Relaxed structures: amorphous SiO2/HfO2 with an oxide layer of 75% B and 25% Ac

Each slab has the added oxide between SiO2 below and HfO2 above. Learned potentials melted, quenched and relaxed it. DFT then relaxed only its middle, for up to 12 steps.

A slab (Ac2B6Hf24O108Si24), relaxed in r2SCAN:
164
Lattice="10.5 0 0 0 10.5 0 0 0 29" pbc="T T F"
O 7.487 4.775 5.284
O 4.785 4.361 5.393
O 6.222 2.207 5.556
O 9.976 4.324 5.717
O 9.567 6.902 5.749
O 2.153 3.563 5.753
Si 6.265 3.812 5.842
O 0.274 1.742 6.043
Si 8.825 5.439 6.047
O 1.538 8.068 5.969
O 9.984 9.557 6.138
O 6.051 10.086 6.116
O 8.296 1.01 6.21
Si 0.625 3.317 6.287
Si 3.409 4.463 6.276
O 2.889 5.972 6.298
O 4.306 8.141 6.373
Si 6.728 1.001 6.54
Si 10.488 8.053 6.487
Si 9.77 0.587 6.63
Si 2.859 7.511 6.738
Si 5.507 8.925 7.119
O 6.395 3.799 7.463
O 8.242 5.737 7.533
O 6.797 7.999 7.557
O 0.604 3.731 7.841
O 3.838 4.085 7.81
O 0.049 7.833 8.139
O 9.853 0.628 8.237
O 6.477 1.127 8.168
O 2.609 7.785 8.321
Si 7.15 6.618 8.35
O 4.895 9.647 8.438
Si 5.287 4.387 8.472
O 5.663 5.964 8.538
Si 1.292 8.228 9.096
O 1.461 9.818 9.204
Si 5.683 0.265 9.278
Si 0.632 3.323 9.439
Si 0.351 0.428 9.481
O 1.147 1.798 9.659
O 7.836 7.127 9.742
O 9.53 3.335 9.859
O 5.185 3.897 10.013
O 4.572 0.944 10.225
O 6.856 10.175 10.223
O 1.526 4.117 10.5
O 1.101 7.6 10.556
O 9.995 10.375 10.75
O 7.235 3.043 11.27
Si 8.858 3.086 11.301
Si 6.1 4.187 11.333
O 3.155 6.076 11.321
Si 7.501 7.035 11.316
O 6.748 5.635 11.404
B 9.24 0.43 11.725
Si 4.258 0.839 11.829
Si 1.88 6.905 11.777
Si 6.823 9.877 11.813
O 6.624 8.254 11.943
O 9.373 1.751 12.022
Hf 3.006 4.144 11.954
O 3.54 2.207 12.213
O 9.238 4.302 12.253
O 8.804 6.926 12.298
O 3.308 10.106 12.283
O 8.306 10.169 12.389
O 5.707 0.342 12.479
O 5.073 4.255 12.561
O 0.753 5.972 12.577
Si 9.695 5.685 12.872
O 2.239 7.903 13
Si 2.589 9.401 13.532
O 2.914 4.886 13.764
O 1.27 10.27 13.896
O 9.496 5.487 14.464
Hf 4.944 5.011 14.561
B 0.18 9.736 14.554
O 0.043 8.411 14.741
O 9.657 0.117 14.907
O 6.145 3.37 14.942
O 6.804 5.789 14.861
O 3.358 9.076 14.918
O 9.15 2.479 15.125
O 5.958 8.618 15.15
Ac 8.15 7.87 15.272
Hf 8.03 4.126 15.399
Ac 1.465 6.329 15.389
B 9.836 1.376 15.471
Si 4.561 8.444 15.841
O 3.706 1.164 15.996
O 4.078 6.837 16.006
O 3.947 4.269 16.068
O 0.362 1.411 16.417
Hf 5.053 2.492 16.466
O 6.83 1.568 16.81
O 10.061 6.577 16.793
O 8.261 4.379 17.276
O 4.529 9.194 17.326
B 0.575 1.951 17.624
O 1.706 9.443 17.586
Hf 3.151 0.327 17.676
O 1.971 5.086 17.688
B 9.626 7.242 17.846
O 8.383 7.898 17.771
B 7.537 1.258 17.91
O 5.452 4.075 17.858
Hf 4.058 5.62 17.926
O 8.443 0.26 17.992
O 1.862 1.962 18.182
O 4.589 1.634 18.436
O 10.241 2.694 18.39
O 5.572 6.821 18.472
O 7.37 2.123 19.049
O 10.3 7.555 19.007
Hf 8.64 3.83 19.146
Hf 1.554 3.861 19.146
O 3.15 7.255 19.09
Hf 4.989 8.467 19.277
Hf 1.588 8.559 19.316
Hf 8.703 9.253 19.26
Hf 5.502 3.056 19.488
O 3.536 4.363 19.686
O 3.348 9.861 19.71
O 10.368 4.753 19.814
O 6.755 9.536 19.775
O 6.932 4.558 19.894
O 10.492 9.964 19.87
O 1.647 3.424 21.447
O 5.149 3.421 21.446
O 8.644 3.423 21.445
O 5.144 8.672 21.445
O 8.646 8.672 21.448
O 1.651 8.674 21.451
O 1.646 0.702 21.643
O 5.144 0.7 21.644
O 8.646 0.699 21.642
O 5.147 5.949 21.64
O 1.647 5.952 21.642
O 8.647 5.951 21.642
Hf 3.396 4.838 21.928
Hf 6.896 4.838 21.928
Hf 10.396 4.839 21.929
Hf 3.395 10.087 21.933
Hf 6.894 10.088 21.93
Hf 10.396 10.089 21.933
Hf 1.646 2.175 23.032
Hf 5.146 2.175 23.033
Hf 8.645 2.175 23.03
Hf 1.648 7.423 23.034
Hf 5.147 7.424 23.03
Hf 8.647 7.424 23.033
O 3.397 3.47 23.404
O 6.896 3.472 23.406
O 10.393 3.471 23.403
O 3.399 8.719 23.41
O 6.893 8.721 23.404
O 10.395 8.72 23.408
O 3.394 1.028 23.459
O 6.896 1.029 23.454
O 10.395 1.03 23.457
O 3.398 6.276 23.455
O 6.897 6.278 23.454
O 10.397 6.278 23.456

A slab (Ac2B6Hf24O108Si24), relaxed in r2SCAN:
164
Lattice="10.5 0 0 0 10.5 0 0 0 29" pbc="T T F"
O 8.751 1.072 5.224
O 0.899 1.515 5.341
O 9.747 3.645 5.432
O 7.981 8.925 5.502
O 6.188 0.344 5.702
O 9.071 6.394 5.708
O 3.649 1.097 5.756
Si 9.928 2.061 5.812
Si 7.746 10.481 5.941
O 7.373 4.471 6.081
Si 8.949 4.845 6.213
Si 2.13 1.106 6.339
Si 8.864 7.868 6.383
O 10.311 8.581 6.462
Si 5.07 1.144 6.554
O 5.533 2.681 6.721
O 1.906 10.106 6.916
Si 6.373 3.944 7.231
O 9.815 1.931 7.441
O 8.029 0.079 7.547
O 2.064 2.247 7.473
O 5.334 5.141 7.572
Si 0.784 9.171 7.599
O 9.45 4.824 7.77
O 8.181 7.773 7.868
O 4.922 0.519 8.054
O 1.421 7.861 8.285
Si 9.256 0.728 8.38
O 7.304 3.575 8.525
O 10.433 10.126 8.611
O 3.167 4.187 8.721
Si 4.35 5.271 8.84
Si 2.384 2.801 8.936
O 3.718 6.763 8.92
Si 8.519 4.519 9.074
Si 7.929 7.479 9.433
Si 2.302 7.269 9.488
Si 4.615 0.897 9.622
O 7.911 5.896 9.615
O 3.253 1.741 9.738
O 8.736 1.222 9.804
O 1.064 3.042 9.785
O 5.248 4.902 10.113
O 6.534 7.912 10.184
O 1.587 6.085 10.336
O 9.11 8.186 10.303
O 5.751 1.753 10.381
O 9.293 3.978 10.366
O 2.624 8.373 10.58
O 4.341 10.137 10.559
Si 0.143 3.403 11.04
Si 8.852 1.271 11.421
Si 3.649 9.121 11.573
Si 5.066 4.91 11.705
O 10.201 2.07 11.832
Si 6.297 7.637 11.795
Si 9.067 8.7 11.848
Si 1.958 5.585 11.852
Si 5.978 2.023 11.987
O 3.476 5.046 11.976
O 8.948 10.285 11.99
O 7.596 1.968 12.125
O 0.881 4.396 12.09
O 6.006 6.107 12.246
O 4.929 8.381 12.246
O 5.596 3.566 12.381
O 7.698 8.082 12.514
O 10.46 8.337 12.547
O 2.583 9.372 12.795
O 5.171 1.093 12.993
O 1.895 6.754 12.953
Si 1.421 8.275 13.257
O 8.934 2.588 14.721
O 1.221 8.493 14.822
O 0.811 2.609 14.93
B 8.574 1.293 15.034
O 7.324 0.83 15.126
O 2.019 0.587 15.308
Ac 4.787 0.836 15.298
O 9.538 0.401 15.545
B 1.851 1.934 15.522
B 10.106 2.849 15.491
O 6.682 6.777 15.519
B 5.832 7.754 15.811
O 6.154 9.118 15.771
Ac 7.251 4.551 16.152
O 4.499 7.547 16.184
Hf 0.712 9.768 16.193
O 2.758 2.517 16.343
Hf 7.912 9.779 16.543
O 5.747 2.711 16.613
O 9.551 8.575 16.646
O 9.847 3.262 16.741
B 4.11 6.619 17.092
O 2.765 6.529 17.391
O 1.553 8.635 17.641
B 1.691 7.273 17.712
O 4.946 5.785 17.765
O 0.799 0.725 18.01
O 7.935 0.684 18.04
O 8.128 5.846 18.037
O 4.313 0.78 18.159
O 0.599 6.541 18.184
O 7.56 8.648 18.199
Hf 2.562 2.108 18.346
O 7.719 3.256 18.399
Hf 9.195 7.492 18.406
Hf 5.813 2.376 18.606
Hf 9.6 2.393 18.652
O 1.1 3.392 18.839
O 3.948 3.386 18.882
Hf 4.499 5.227 19.718
O 9.648 9.034 19.701
Hf 7.738 4.896 19.805
Hf 0.714 5.141 19.784
Hf 7.656 10.038 19.771
Hf 0.915 10.069 19.791
Hf 4.276 10.066 19.86
O 6.001 3.841 20.019
O 9.528 3.863 20.018
O 2.599 9.023 19.96
O 5.911 9.073 19.994
O 2.487 1.104 20.179
O 6.144 1.075 20.179
O 9.618 1.072 20.2
O 2.573 5.886 20.188
O 9.513 6.367 20.217
O 6.139 6.29 20.267
O 0.823 5.164 21.886
O 4.315 5.157 21.883
O 7.816 5.158 21.881
O 0.816 10.414 21.88
O 4.317 10.409 21.878
O 7.821 10.407 21.879
O 0.819 2.442 22.072
O 4.318 2.435 22.075
O 7.82 2.434 22.074
O 0.82 7.69 22.074
O 4.318 7.683 22.077
O 7.82 7.684 22.075
Hf 2.566 1.323 22.361
Hf 6.068 1.321 22.362
Hf 9.57 1.322 22.364
Hf 2.568 6.571 22.369
Hf 6.068 6.571 22.366
Hf 9.57 6.573 22.365
Hf 0.819 3.908 23.466
Hf 4.318 3.906 23.466
Hf 7.819 3.906 23.464
Hf 0.82 9.16 23.465
Hf 4.319 9.157 23.463
Hf 7.82 9.157 23.464
O 2.569 5.201 23.845
O 6.067 5.199 23.838
O 9.566 5.2 23.836
O 6.068 10.45 23.835
O 2.567 10.452 23.833
O 9.567 10.45 23.839
O 2.567 2.758 23.89
O 6.069 2.758 23.889
O 9.57 2.758 23.892
O 2.569 8.011 23.893
O 6.069 8.009 23.889
O 9.57 8.009 23.892

A slab (Ac2B6Hf24O108Si24), relaxed in r2SCAN:
164
Lattice="10.5 0 0 0 10.5 0 0 0 30" pbc="T T F"
O 8.5 3.417 5.382
O 6.526 1.433 5.9
Si 7.221 2.867 6.301
O 3.839 0.305 6.47
O 5.876 3.805 6.514
Si 9.366 3.855 6.771
Si 5.399 0.698 6.866
O 9.153 5.465 6.924
O 0.466 3.497 6.991
O 6.089 9.77 7.134
O 1.533 9.385 7.321
Si 2.679 0.043 7.618
O 3.312 3.668 7.615
O 8.234 2.994 7.654
O 7.688 7.738 7.712
O 1.906 1.447 7.849
Si 4.943 3.433 7.825
Si 1.785 3.06 7.916
Si 8.811 6.591 8.044
O 5.182 1.82 8.057
O 10.291 7.312 8.237
Si 6.584 8.789 8.302
Si 1.046 8.331 8.5
O 2.461 7.602 8.943
O 5.242 8.067 8.924
O 5.672 4.279 9.005
O 3.459 9.999 8.964
O 8.081 5.749 9.242
O 1.367 3.552 9.413
O 7.314 9.8 9.35
Si 3.756 8.474 9.495
O 0.505 9.265 9.714
O 8.886 0.85 10.581
Si 5.521 4.437 10.601
O 9.673 4.335 10.657
Si 0.642 3.753 10.81
Si 8.361 5.285 10.813
Si 7.956 10.051 10.784
O 4.561 5.704 10.927
O 3.88 8.283 11.084
O 4.822 3.123 11.242
O 7.013 4.451 11.19
O 8.91 8.789 11.223
Si 0.045 8.974 11.246
O 0.557 2.238 11.348
Si 9.978 1.171 11.743
O 1.546 4.55 11.92
Si 4.329 6.951 11.945
O 8.575 6.289 12.022
O 0.735 7.754 12.049
O 6.991 10.154 12.117
O 0.269 10.316 12.109
Si 4.479 2.733 12.758
O 5.639 7.145 12.796
O 2.885 2.531 12.906
O 3.036 6.721 12.918
O 9.034 1.595 12.954
O 5.133 1.306 13.088
Si 1.897 3.736 13.294
Si 1.797 7.673 13.289
Si 6.236 0.215 13.456
O 2.207 9.2 13.596
Ac 7.596 7.592 13.721
O 4.944 3.897 13.821
O 0.443 3.316 13.86
O 5.717 9.56 14.402
Si 8.661 1.651 14.487
O 7.181 1.029 14.581
O 2.559 4.462 14.593
O 1.148 7.088 14.675
B 2.702 9.702 14.765
O 8.621 3.217 14.92
O 2.912 0.488 15.031
Si 10.09 3.865 15.085
Si 4.085 4.2 15.215
O 9.778 0.799 15.324
O 10.123 5.463 15.318
B 0.778 6.182 15.629
O 3.081 8.773 15.744
O 4.343 5.605 16.017
O 4.329 2.944 16.182
O 7.288 7.555 16.219
Ac 4.767 0.611 16.296
O 0.235 3.229 16.452
B 9.967 0.547 16.659
O 1.451 6.075 16.84
Hf 3.435 7.207 16.811
O 0.677 0.279 17.24
B 6.544 7.92 17.227
O 5.176 8.02 17.353
O 8.842 0.553 17.459
B 9.93 3.45 17.509
O 8.679 3.902 17.514
O 7.163 8.415 18.478
O 2.603 8.455 18.48
O 0.096 3.336 18.726
O 3.258 6.087 18.706
O 6.476 5.991 18.842
O 6.416 3.459 18.942
O 3.079 3.585 18.912
Hf 1.428 5.062 18.942
Hf 1.456 10.019 18.891
O 10.013 5.92 18.954
O 10.064 9.047 19.016
Hf 8.196 10.062 19.021
O 3.555 0.443 19.136
Hf 8.141 4.942 19.126
O 6.13 0.383 19.221
Hf 4.821 4.824 19.235
B 4.804 0.074 19.924
O 1.221 1.165 20.169
O 8.473 1.235 20.21
Hf 6.572 7.544 20.298
Hf 10.066 7.508 20.333
Hf 3.092 7.618 20.278
Hf 6.568 2.149 20.387
Hf 3.046 2.221 20.358
Hf 10.149 2.395 20.446
O 1.416 6.443 20.442
O 4.795 9.196 20.544
O 4.811 6.482 20.625
O 8.26 6.487 20.611
O 1.308 3.736 20.822
O 8.398 3.715 20.751
O 1.442 8.977 20.791
O 8.199 9.002 20.821
O 4.797 1.154 20.927
O 4.782 3.675 20.864
O 3.075 7.85 22.448
O 3.074 2.599 22.456
O 6.57 2.602 22.459
O 10.076 2.606 22.455
O 6.575 7.854 22.452
O 10.075 7.856 22.456
O 3.074 5.124 22.644
O 6.576 5.129 22.646
O 3.076 10.377 22.65
O 6.577 10.382 22.645
O 10.076 10.382 22.642
O 10.073 5.133 22.653
Hf 1.322 4.014 22.938
Hf 4.825 4.01 22.938
Hf 8.325 4.016 22.94
Hf 1.325 9.264 22.934
Hf 4.827 9.264 22.934
Hf 8.326 9.265 22.934
Hf 3.075 1.347 24.041
Hf 6.576 1.347 24.04
Hf 10.077 1.349 24.036
Hf 3.076 6.598 24.031
Hf 6.576 6.6 24.035
Hf 10.076 6.603 24.041
O 1.321 2.641 24.413
O 4.821 2.643 24.416
O 8.327 2.641 24.41
O 1.327 7.893 24.407
O 4.824 7.892 24.406
O 8.325 7.895 24.408
O 1.324 0.199 24.463
O 4.828 0.201 24.462
O 8.326 0.199 24.462
O 1.327 5.452 24.464
O 4.825 5.451 24.458
O 8.323 5.453 24.469

A slab (Ac2B6Hf24O108Si24), relaxed in r2SCAN:
164
Lattice="10.5 0 0 0 10.5 0 0 0 29" pbc="T T F"
O 8.848 3.365 5.334
O 1.021 2.878 5.354
O 9.662 0.844 5.485
O 3.728 3.622 5.52
O 1.872 5.429 5.541
O 8.934 8.699 5.482
O 8.555 5.945 5.564
O 5.6 1.878 5.822
O 6.349 4.383 5.816
Si 10.038 2.383 5.874
Si 2.183 3.877 5.95
Si 7.954 4.515 6.08
O 3.03 7.819 6.168
Si 8.817 10.15 6.216
Si 5.149 3.364 6.268
Si 9.135 7.288 6.283
O 4.617 9.996 6.337
O 7.244 10.468 6.333
Si 1.817 6.752 6.496
O 0.26 7.228 6.461
Si 5.798 0.552 6.713
Si 4.233 8.568 7.003
O 5.679 7.827 7.198
O 10.024 2.492 7.502
O 2.139 3.711 7.571
O 8.223 7.359 7.642
O 8.171 4.303 7.696
O 9.385 9.998 7.718
O 4.959 3.397 7.896
O 2.187 6.271 8.008
O 5.723 0.973 8.295
Si 9.48 3.697 8.444
Si 6.803 7.678 8.367
O 0.044 4.913 8.547
O 3.749 8.803 8.517
O 1.15 9.013 8.515
Si 1.66 4.864 8.603
Si 5.304 2.32 9.046
Si 10.202 9.527 8.999
O 6.321 6.423 9.298
Si 2.45 8.887 9.502
O 7.117 8.753 9.567
O 9.328 2.916 9.837
O 6.544 2.805 9.948
O 9.63 8.331 9.882
O 10.301 0.377 9.954
O 4.056 1.989 9.988
O 1.992 4.917 10.188
O 3.977 6.486 10.21
O 2.792 10.164 10.431
O 1.934 7.728 10.543
Si 9.57 1.595 10.734
Si 5.48 6.315 10.684
Si 8.243 8.273 10.688
Si 2.555 6.278 10.909
Si 3.338 1.029 11.069
O 5.523 4.795 11.231
O 8.156 6.763 11.223
O 8.144 1.102 11.323
Si 6.571 3.587 11.347
O 2.075 1.909 11.491
O 8.005 4.195 11.749
O 8.268 9.298 11.916
O 5.681 7.306 11.957
B 7.716 0.035 12.064
O 10.344 2.123 12.08
B 1.149 2.347 12.342
O 4.276 0.744 12.351
Si 8.22 5.672 12.413
O 2.489 5.994 12.507
O 5.98 2.736 12.598
O 6.738 0.186 12.967
Si 5.557 1.243 13.23
O 9.604 5.754 13.167
B 5.914 6.935 13.335
O 6.932 5.838 13.432
O 1.528 3.059 13.463
O 4.667 6.301 13.969
Si 3.056 6.475 13.959
O 6.283 8.058 14.153
O 2.458 7.969 14.266
O 5.379 1.622 14.745
B 1.879 2.852 14.765
Ac 5.535 3.984 14.925
Ac 10.394 5.07 15.136
O 2.519 5.589 15.239
O 3.115 2.843 15.321
B 6.724 8.049 15.413
B 1.763 8.35 15.383
O 7.846 3.485 15.621
O 0.865 2.875 15.703
O 1.81 9.643 15.775
O 6.942 6.843 16.126
O 6.961 9.233 16.096
O 1.103 7.441 16.24
Hf 2.331 2.867 17.25
O 9.105 1.107 17.405
Hf 8.031 2.922 17.428
O 1.314 4.658 17.44
O 3.895 4.705 17.357
Hf 2.473 6.304 17.355
O 1.274 1.175 17.511
O 3.764 1.155 17.49
O 9.207 4.822 17.466
O 3.535 8.158 17.491
Hf 2.464 10.067 17.562
O 8.736 8.138 17.711
Hf 7.733 10.057 17.679
Hf 7.732 6.268 17.829
O 6.634 1.507 17.967
O 6.67 4.355 18.083
O 6.12 9.673 18.845
O 0.995 6.608 18.871
O 0.96 9.683 18.893
Hf 5.002 1.07 19.008
Hf 10.398 1.188 18.989
Hf 4.967 4.783 19.026
O 6.127 6.669 18.959
Hf 0.005 4.663 19.051
Hf 10.193 8.141 19.078
Hf 4.789 8.17 19.07
O 1.094 2.931 19.199
O 9.056 2.945 19.407
O 4.15 2.93 19.471
O 3.629 6.368 19.452
O 3.671 9.945 19.509
O 8.958 9.993 19.507
O 8.986 6.353 19.563
O 10.15 1.174 21.148
O 4.903 1.177 21.168
O 4.901 4.676 21.167
O 10.15 4.669 21.152
O 4.903 8.171 21.166
O 10.15 8.175 21.15
O 7.621 4.672 21.346
O 7.622 8.17 21.343
O 2.374 1.173 21.355
O 7.621 1.17 21.352
O 2.376 4.67 21.358
O 2.377 8.175 21.357
Hf 8.739 2.922 21.63
Hf 8.741 6.421 21.63
Hf 3.491 9.924 21.65
Hf 8.739 9.921 21.629
Hf 3.492 2.921 21.653
Hf 3.493 6.423 21.651
Hf 0.898 1.171 22.738
Hf 6.157 1.169 22.75
Hf 0.902 4.668 22.74
Hf 6.158 4.671 22.747
Hf 0.902 8.172 22.738
Hf 6.159 8.168 22.745
O 4.863 2.925 23.127
O 10.108 2.921 23.105
O 4.862 6.423 23.127
O 10.109 6.422 23.105
O 4.862 9.924 23.122
O 10.106 9.927 23.104
O 2.05 2.919 23.174
O 7.306 2.922 23.163
O 2.048 6.421 23.167
O 7.306 6.421 23.161
O 2.047 9.922 23.171
O 7.305 9.915 23.163

A slab (Ac2B6Hf24O108Si24), relaxed in r2SCAN:
164
Lattice="10.5 0 0 0 10.5 0 0 0 29" pbc="T T F"
O 0.058 4.29 5.262
O 0.013 8.662 5.254
O 8.322 10.027 5.332
O 9.067 2.102 5.37
O 1.52 6.485 5.504
O 8.272 7.332 5.527
O 2.605 4.09 5.627
O 2.578 8.879 5.593
O 6.614 1.457 5.651
O 8.034 4.657 5.724
Si 9.26 3.594 5.931
Si 9.034 8.709 5.903
Si 8.101 0.973 6.006
Si 1.323 4.971 6.001
Si 1.286 8.006 5.982
O 4.821 10.1 6.017
O 4.25 2.17 6.111
O 4.728 7.453 6.148
O 4.949 4.838 6.449
Si 3.943 8.838 6.444
Si 5.319 1.043 6.507
Si 3.852 3.66 6.539
Si 8.076 6.075 6.531
Si 5.199 6.271 7.154
O 6.773 6.34 7.415
O 9.481 3.463 7.548
O 9.126 8.83 7.528
O 8.233 0.871 7.629
O 1.112 4.947 7.629
O 9.29 6.03 7.612
O 1.049 8.034 7.595
O 3.565 8.89 8.023
O 5.707 0.946 8.097
O 3.523 3.583 8.099
Si 10.117 4.784 8.252
Si 10.39 8.672 8.53
O 4.507 6.543 8.601
Si 7.152 0.854 8.848
O 1.491 1.993 8.876
O 0.227 10.16 9.127
Si 2.732 2.934 9.31
Si 4.006 7.882 9.326
O 9.847 5.062 9.823
O 10.13 7.733 9.765
Si 0.632 1.039 9.854
O 7.445 2.067 9.919
O 7.045 10.093 9.867
O 2.086 4.136 10.179
O 7.731 6.746 10.198
O 3.65 1.996 10.289
O 9.956 2.05 10.324
O 5.337 8.12 10.28
Si 9.319 6.514 10.393
O 2.847 7.552 10.405
Si 8.572 1.912 11.101
Si 6.542 7.399 11.108
O 1.494 0.796 11.2
Si 7.154 10.142 11.514
O 8.569 0.402 11.739
Si 2.858 1.545 11.659
B 2.993 7.113 11.743
Si 2.085 4.351 11.775
O 9.761 6.638 11.938
O 7.183 8.614 12.008
O 2.826 5.75 12.055
O 6.167 6.248 12.18
O 6.105 0.519 12.402
O 8.272 2.889 12.356
O 2.684 2.983 12.429
O 0.597 4.422 12.42
O 3.558 0.434 12.559
O 3.278 7.928 12.75
Si 10.29 5.641 13.074
Si 4.866 0.581 13.494
B 7.774 2.668 13.63
O 8.933 5.198 13.857
Hf 6.797 5.496 13.881
O 6.874 3.531 14.144
O 0.042 1.764 14.341
O 4.662 1.955 14.314
O 0.577 6.309 14.331
O 8.17 1.541 14.397
B 9.448 1.011 14.59
O 5.032 9.859 14.552
B 0.641 2.821 15.007
O 5.232 6.047 15.013
Ac 3.554 7.973 15.024
O 9.444 10.2 15.086
O 1.968 2.789 15.26
O 7.673 6.469 15.481
O 10.445 3.816 15.72
Hf 9.658 5.968 15.737
B 10.329 9.209 15.652
O 1.161 9.485 15.874
Hf 3.966 2.782 16.011
O 9.805 7.991 15.971
Ac 6.903 10.267 16.312
O 5.476 1.671 16.815
Hf 6.208 6.159 16.895
O 5.651 8.111 16.903
O 5.22 4.285 17.004
O 2.817 4.441 17.093
O 0.369 1.404 17.246
O 7.819 4.536 17.291
O 2.885 1.759 17.388
Hf 1.892 0.022 17.493
Hf 1.155 3.315 17.457
O 7.945 1.577 17.638
O 3.429 9.24 17.634
O 0.229 5.592 17.666
Hf 6.579 2.99 17.903
O 9.129 9.819 17.916
O 7.707 6.739 18.282
O 4.754 6.44 18.626
O 9.961 3.257 18.675
B 0.678 6.363 18.749
Hf 9.52 1.186 18.754
Hf 3.786 4.625 18.857
Hf 4.736 8.446 18.884
Hf 8.851 4.97 19.045
Hf 8.505 8.364 18.969
O 6.522 9.465 19.042
O 1.064 10.204 19.238
O 5.088 3.167 19.328
O 2.088 3.542 19.428
O 1.862 6.244 19.419
O 10.151 7.059 19.369
O 7.528 3.564 19.712
O 8.175 0.798 20.431
O 3.28 9.089 20.578
O 0.114 1.457 20.672
O 10.338 4.721 20.792
O 8.108 5.745 20.844
O 8.28 8.575 20.9
O 4.691 4.959 20.96
O 5.596 8.333 21.041
Hf 1.199 3.128 21.206
Hf 6.183 3.44 21.227
Hf 1.485 10.282 21.241
Hf 6.625 10.179 21.309
O 5.488 1.518 21.382
Hf 1.091 6.389 21.463
O 0.633 8.358 21.578
O 2.512 1.678 21.733
Hf 6.763 6.862 21.989
Hf 9.182 1.364 22.151
O 2.127 4.584 22.212
O 7.816 2.859 22.273
Hf 8.971 4.671 22.369
Hf 3.971 8.498 22.444
Hf 9.355 8.642 22.61
O 6.693 4.935 22.675
O 2.674 6.912 22.67
Hf 4.098 1.269 22.814
O 10.279 3.052 22.794
Hf 3.981 5.172 22.775
O 8.005 10.32 22.817
O 0.003 10.414 22.762
O 10.054 6.332 22.855
O 5.289 10.079 22.935
O 2.776 10.061 22.974
O 5.059 6.885 23.208
O 4.428 3.219 23.289
O 7.822 7.62 23.382

A slab (Ac2B6Hf24O108Si24), relaxed in r2SCAN:
164
Lattice="10.5 0 0 0 10.5 0 0 0 29" pbc="T T F"
O 4.976 3.59 5.304
O 7.311 4.863 5.356
O 5.118 6.359 5.364
O 6.064 8.851 5.416
O 5.819 0.955 5.505
O 8.28 0.032 5.637
O 8.697 2.614 5.61
O 0.345 1.408 5.683
O 3.318 1.573 5.782
Si 5.746 4.946 5.82
O 3.46 8.271 6.019
Si 6.719 10.214 6.041
Si 4.845 2.131 6.056
O 9.864 5.05 6.113
Si 5.002 7.804 6.094
Si 9.296 1.217 6.186
Si 8.514 4.124 6.168
Si 1.825 1.175 6.36
O 1.703 10.051 6.366
O 1.164 7.209 6.571
Si 2.095 8.552 6.846
Si 0.31 5.913 7.145
O 5.679 4.941 7.453
O 1.847 2.175 7.648
O 5.481 2.404 7.566
O 7.958 3.794 7.664
O 5.318 7.782 7.694
O 6.62 9.999 7.678
O 9.252 0.925 7.816
O 1.253 4.799 7.877
Si 6.4 3.652 8.137
O 9.771 6.56 8.171
O 2.117 8.838 8.444
Si 1.799 3.466 8.627
Si 5.643 9.071 8.627
O 8.858 8.914 8.845
O 4.357 10.012 8.945
Si 8.897 0.027 9.11
O 3.27 3.852 9.271
Si 9.522 7.517 9.437
Si 2.851 9.751 9.571
O 6.551 3.697 9.704
O 7.584 0.617 9.917
O 2.269 0.71 9.92
O 0.932 2.968 9.913
O 6.15 8.509 10.048
O 10.083 0.216 10.192
O 0.377 7.767 10.272
O 8.59 6.65 10.427
Si 1.692 1.886 10.886
Si 3.446 4.016 10.896
O 2.599 8.925 10.952
Si 6.43 3.853 11.288
O 2.544 5.267 11.358
Si 7.27 0.865 11.489
O 4.902 4.278 11.51
Si 1.211 8.303 11.548
O 2.957 2.623 11.563
Si 6.097 8.613 11.662
Si 10.162 0.27 11.817
O 6.759 2.348 11.829
O 7.306 5.036 11.945
Si 8.141 6.435 11.966
O 6.237 10.212 12.043
O 0.722 1.44 12.091
O 8.642 0.541 12.343
O 4.812 7.891 12.32
O 7.38 7.853 12.281
O 0.255 9.369 12.332
O 1.523 7.212 12.672
Si 2.307 5.824 12.864
O 9.291 6.328 13.076
B 4.812 7.028 13.417
O 3.747 6.118 13.579
O 1.595 4.692 13.736
B 9.593 6.574 14.415
O 5.727 6.952 14.371
O 7.734 2.485 14.596
B 0.514 4.6 14.611
B 6.395 2.618 14.726
O 5.596 1.47 14.762
Ac 7.641 10.128 14.824
O 0.01 3.444 14.991
O 5.679 3.79 14.979
O 10.48 5.809 15.044
O 9.916 0.49 15.087
O 8.963 7.592 15.097
Hf 4.78 5.623 15.751
O 2.556 1.286 15.924
Hf 4.129 2.344 15.984
O 2.112 8.938 16.024
Hf 9.156 2.473 16.111
Hf 0.937 0.091 16.285
O 3.448 6.959 16.4
B 8.446 7.584 16.414
O 3.6 4.201 16.517
O 7.271 8.29 16.49
O 7.789 0.889 16.776
B 2.729 8.066 16.839
O 8.321 3.892 17.188
O 0.174 1.832 17.418
O 5.816 5.815 17.43
O 8.865 7.028 17.563
O 10.407 9.545 17.604
O 5.053 1.885 17.677
O 5.382 9.36 17.959
O 0.909 5.594 18.119
O 2.737 8.206 18.246
Hf 6.726 0.555 18.412
Hf 6.652 7.588 18.417
Hf 6.833 4.12 18.555
Ac 3.1 5.633 18.897
O 7.302 2.267 19.147
Hf 9.794 5.722 19.085
O 7.751 9.309 19.058
O 2.742 0.552 19.201
O 2.437 3.224 19.155
Hf 0.728 2.21 19.27
O 7.606 5.752 19.3
Hf 9.724 9.235 19.365
Hf 3.948 9.358 19.376
Hf 4.036 2.122 19.506
O 5.1 3.918 19.742
O 5.157 7.569 19.821
O 10.308 3.859 19.888
O 10.406 7.446 19.94
O 5.254 0.457 19.98
O 10.483 0.467 19.981
O 3.903 2.199 21.597
O 9.154 2.195 21.596
O 3.906 5.692 21.592
O 9.153 5.697 21.592
O 3.903 9.208 21.589
O 9.152 9.207 21.588
O 1.179 2.197 21.795
O 6.429 2.194 21.786
O 1.176 5.694 21.789
O 6.427 5.69 21.793
O 1.176 9.198 21.785
O 6.426 9.193 21.789
Hf 0.06 0.447 22.08
Hf 5.31 0.444 22.078
Hf 0.062 3.943 22.084
Hf 5.311 3.94 22.083
Hf 0.063 7.447 22.076
Hf 5.316 7.442 22.079
Hf 2.647 2.195 23.183
Hf 7.894 2.191 23.178
Hf 2.648 5.694 23.174
Hf 7.899 5.691 23.177
Hf 2.647 9.199 23.173
Hf 7.899 9.196 23.174
O 3.94 7.448 23.544
O 9.191 7.448 23.545
O 1.494 0.444 23.607
O 3.937 0.447 23.551
O 6.743 0.444 23.604
O 9.185 0.443 23.553
O 1.498 3.948 23.609
O 3.938 3.946 23.555
O 6.746 3.939 23.608
O 9.186 3.946 23.552
O 1.501 7.447 23.598
O 6.752 7.442 23.604
